Relaxed structures: Co(0001) on Ga2O3(01−12) (corundum structure)

The metal film is strained to fit the substrate, and the learned potential PET-MAD placed it. DFT then relaxed the substrate's upper half and the film's two nearest planes, with the rest of the film rigid.

The interface (40 Co, 24 Ga and 36 O atoms), relaxed in r2SCAN+rVV10:
100
Lattice="4.9745 0 0 0 10.6219 0 0 0 28.1947" pbc="T T F"
O 0.739 1.563 5.5
O 1.745 4.218 5.5
O 0.739 6.874 5.5
O 1.745 9.529 5.5
Ga 2.321 0.678 5.912
Ga 0.163 3.334 5.912
Ga 2.321 5.989 5.912
Ga 0.163 8.645 5.912
O 3.449 2.147 6.481
O 4.01 4.802 6.48
O 3.449 7.458 6.481
O 4.01 10.113 6.48
Ga 4.936 0.983 7.292
Ga 2.523 3.638 7.292
Ga 4.936 6.294 7.292
Ga 2.523 8.949 7.292
O 1.711 0.244 7.727
O 0.774 2.899 7.727
O 1.711 5.555 7.727
O 0.774 8.21 7.727
O 4.207 1.14 9.079
O 3.253 3.795 9.079
O 4.207 6.451 9.079
O 3.253 9.106 9.079
Ga 2.483 0.375 9.455
Ga 0.002 3.031 9.455
Ga 2.483 5.686 9.455
Ga 0.002 8.342 9.455
O 1.51 1.841 10.206
O 0.977 4.496 10.206
O 1.51 7.152 10.206
O 0.977 9.807 10.206
Ga 2.492 3.303 10.944
Ga 4.968 0.646 10.959
Ga 0.003 5.967 10.959
Ga 2.484 8.621 10.968
O 4.22 2.538 11.297
O 3.252 5.208 11.295
O 4.216 7.866 11.314
O 3.235 10.503 11.312
O 0.727 0.778 12.724
O 1.751 3.464 12.683
O 0.749 6.135 12.73
O 1.739 8.772 12.763
Ga 0.037 2.705 13.04
Ga 2.469 5.34 13.046
Ga 2.445 0.041 13.066
Ga 0.009 8.014 13.077
O 3.442 1.489 13.83
O 3.991 4.149 13.818
O 3.479 6.799 13.834
O 3.969 9.464 13.873
Ga 2.526 3.01 14.636
Ga 4.957 5.617 14.599
Ga 2.545 8.281 14.627
Ga 4.9 0.394 14.658
O 0.766 2.241 14.825
O 1.722 4.858 14.852
O 0.767 7.55 14.981
O 1.661 10.195 15.02
Co 1.122 8.933 16.713
Co 2.233 0.392 16.779
Co 0.659 2.505 16.764
Co 1.702 4.632 16.835
Co 0.154 6.794 16.833
Co 3.189 2.516 17.018
Co 4.151 4.654 16.98
Co 2.702 6.769 16.967
Co 3.65 8.931 16.959
Co 4.587 0.445 17.106
Co 1.73 1.682 18.79
Co 0.285 3.783 18.841
Co 1.237 5.929 18.811
Co 2.213 8.09 18.833
Co 2.72 3.855 18.908
Co 3.737 5.965 18.919
Co 4.719 8.062 18.861
Co 0.791 10.137 18.872
Co 3.22 10.222 18.894
Co 4.245 1.722 19.016
Co 2.182 0.408 20.907
Co 4.669 0.408 20.907
Co 0.689 2.533 20.907
Co 3.177 2.533 20.907
Co 1.684 4.657 20.907
Co 4.171 4.657 20.907
Co 0.192 6.781 20.907
Co 2.679 6.781 20.907
Co 1.187 8.906 20.907
Co 3.674 8.906 20.907
Co 2.016 1.824 22.91
Co 4.503 1.824 22.91
Co 0.524 3.949 22.91
Co 3.011 3.949 22.91
Co 1.519 6.073 22.91
Co 4.006 6.073 22.91
Co 0.026 8.197 22.91
Co 2.513 8.197 22.91
Co 1.021 10.322 22.91
Co 3.508 10.322 22.91

The substrate's slab alone (24 Ga and 36 O atoms), relaxed in r2SCAN+rVV10:
60
Lattice="4.9745 0 0 0 10.6219 0 0 0 28.1947" pbc="T T F"
O 0.739 1.563 5.5
O 1.745 4.218 5.5
O 0.739 6.874 5.5
O 1.745 9.529 5.5
Ga 2.321 0.678 5.912
Ga 0.163 3.334 5.912
Ga 2.321 5.989 5.912
Ga 0.163 8.645 5.912
O 3.449 2.147 6.481
O 4.01 4.802 6.48
O 3.449 7.458 6.481
O 4.01 10.113 6.48
Ga 4.936 0.983 7.292
Ga 2.523 3.638 7.292
Ga 4.936 6.294 7.292
Ga 2.523 8.949 7.292
O 1.711 0.244 7.727
O 0.774 2.899 7.727
O 1.711 5.555 7.727
O 0.774 8.21 7.727
O 4.207 1.14 9.079
O 3.253 3.795 9.079
O 4.207 6.451 9.079
O 3.253 9.106 9.079
Ga 2.483 0.375 9.455
Ga 0.002 3.031 9.455
Ga 2.483 5.686 9.455
Ga 0.002 8.342 9.455
O 1.51 1.841 10.206
O 0.977 4.496 10.206
O 1.51 7.152 10.206
O 0.977 9.807 10.206
Ga 0.002 0.653 10.953
Ga 2.483 3.308 10.954
Ga 0.002 5.964 10.953
Ga 2.483 8.62 10.954
O 4.207 2.545 11.328
O 3.253 5.2 11.328
O 4.207 7.856 11.328
O 3.253 10.511 11.328
O 0.773 0.784 12.68
O 1.711 3.44 12.68
O 0.773 6.096 12.68
O 1.711 8.751 12.68
Ga 2.522 0.047 13.114
Ga 4.935 2.702 13.114
Ga 2.522 5.358 13.114
Ga 4.935 8.013 13.114
O 3.448 1.538 13.925
O 4.009 4.193 13.926
O 3.448 6.849 13.925
O 4.009 9.504 13.926
Ga 0.162 0.351 14.493
Ga 2.321 3.007 14.493
Ga 0.162 5.662 14.493
Ga 2.321 8.318 14.493
O 0.737 2.124 14.905
O 1.745 4.779 14.905
O 0.737 7.435 14.905
O 1.745 10.09 14.905

The strained film alone (40 Co atoms), relaxed in r2SCAN+rVV10:
40
Lattice="4.9745 0 0 0 10.6219 0 0 0 28.1947" pbc="T T F"
Co 1.383 0.58 17.11
Co 3.87 0.58 17.11
Co 2.385 2.701 17.111
Co 4.872 2.701 17.111
Co 0.893 4.826 17.112
Co 3.38 4.826 17.112
Co 1.881 6.953 17.11
Co 4.368 6.953 17.11
Co 0.398 9.073 17.113
Co 2.886 9.073 17.113
Co 1.057 1.945 19.047
Co 3.545 1.945 19.047
Co 2.052 4.069 19.047
Co 4.54 4.069 19.047
Co 0.557 6.194 19.046
Co 3.044 6.194 19.046
Co 1.556 8.317 19.048
Co 4.043 8.317 19.048
Co 0.059 10.443 19.047
Co 2.546 10.443 19.047
Co 1.467 0.612 21.076
Co 3.955 0.612 21.076
Co 2.462 2.736 21.076
Co 4.95 2.736 21.076
Co 0.97 4.861 21.076
Co 3.457 4.861 21.076
Co 1.965 6.985 21.076
Co 4.452 6.985 21.076
Co 0.473 9.11 21.076
Co 2.96 9.11 21.076
Co 1.302 2.028 23.08
Co 3.789 2.028 23.08
Co 2.296 4.153 23.08
Co 4.784 4.153 23.08
Co 0.804 6.277 23.08
Co 3.291 6.277 23.08
Co 1.799 8.401 23.08
Co 4.286 8.401 23.08
Co 0.307 10.526 23.08
Co 2.794 10.526 23.08
